Relaxed point defects in NaU2Hf4P7 (P63/mmc)

Each is one defect in a periodic cell, named by the atoms that it adds and removes. Nearby atoms may have rearranged, and its site needn't be the most stable one. Unless it was free, the lattice is the bulk crystal's, which may come from another functional.

One interstitial He atom (HeHf24Na6P42U12), relaxed in r2SCAN with the lattice free:
85
Lattice="-5.6446 -3.2589 0 5.6446 -3.2589 0 0 0 46.2313" pbc="T T T"
Na -1.807 -3.317 0.011
Na 1.881 -3.187 0.011
Na -0.076 -0.058 0.011
He -3.764 -2.187 0.384
P -0.004 -4.358 2.105
P -1.879 -1.099 2.105
P 1.881 -1.105 2.105
Hf -3.764 -2.187 3.485
Hf -0.001 -2.187 3.46
Hf 3.762 -2.187 3.46
P -1.883 -3.273 5.082
P 1.881 -3.274 5.082
P 0 -0.014 5.082
U -0.001 -4.359 6.849
U -1.881 -1.1 6.849
U 1.881 -1.102 6.849
P -3.764 -2.187 8.585
P -0.001 -2.187 8.585
P 3.762 -2.187 8.585
Hf -1.882 -3.273 10.023
Hf 1.881 -3.274 10.023
Hf -0.001 -0.014 10.023
P -0.001 -4.36 11.634
P -1.882 -1.101 11.634
P 1.881 -1.101 11.634
Hf -1.882 -3.273 13.246
Hf 1.881 -3.274 13.246
Hf -0.001 -0.015 13.246
P -3.764 -2.187 14.684
P -0.001 -2.187 14.684
P 3.762 -2.187 14.684
U -0.001 -4.36 16.419
U -1.882 -1.101 16.419
U 1.881 -1.101 16.419
P -1.882 -3.274 18.185
P 1.881 -3.273 18.185
P -0.001 -0.015 18.185
Hf -3.764 -2.187 19.801
Hf -0.001 -2.187 19.801
Hf 3.762 -2.187 19.801
P -0.001 -4.36 21.157
P -1.882 -1.101 21.157
P 1.881 -1.101 21.157
Na -1.882 -3.274 23.129
Na 1.881 -3.273 23.129
Na -0.001 -0.015 23.129
P -3.764 -2.187 25.1
P -0.001 -2.187 25.101
P 3.762 -2.187 25.101
Hf 0 -4.36 26.456
Hf -1.883 -1.101 26.456
Hf 1.881 -1.101 26.456
P -1.882 -3.273 28.072
P 1.881 -3.274 28.072
P -0.001 -0.015 28.072
U -3.764 -2.187 29.838
U -0.001 -2.187 29.838
U 3.762 -2.187 29.838
P -0.001 -4.36 31.574
P -1.882 -1.101 31.574
P 1.881 -1.101 31.574
Hf -1.882 -3.274 33.011
Hf 1.881 -3.273 33.011
Hf -0.001 -0.015 33.011
P -3.764 -2.187 34.623
P -0.001 -2.187 34.623
P 3.762 -2.187 34.623
Hf -1.882 -3.273 36.235
Hf 1.881 -3.274 36.235
Hf -0.001 -0.015 36.235
P -0.002 -4.359 37.672
P -1.881 -1.1 37.672
P 1.881 -1.102 37.672
U -3.764 -2.187 39.402
U -0.001 -2.187 39.41
U 3.762 -2.187 39.41
P -1.882 -3.274 41.173
P 1.881 -3.273 41.173
P -0.001 -0.015 41.173
Hf -0.015 -4.352 42.791
Hf -1.868 -1.093 42.791
Hf 1.881 -1.117 42.791
P -3.764 -2.187 44.06
P -0.001 -2.187 44.18
P 3.762 -2.187 44.18
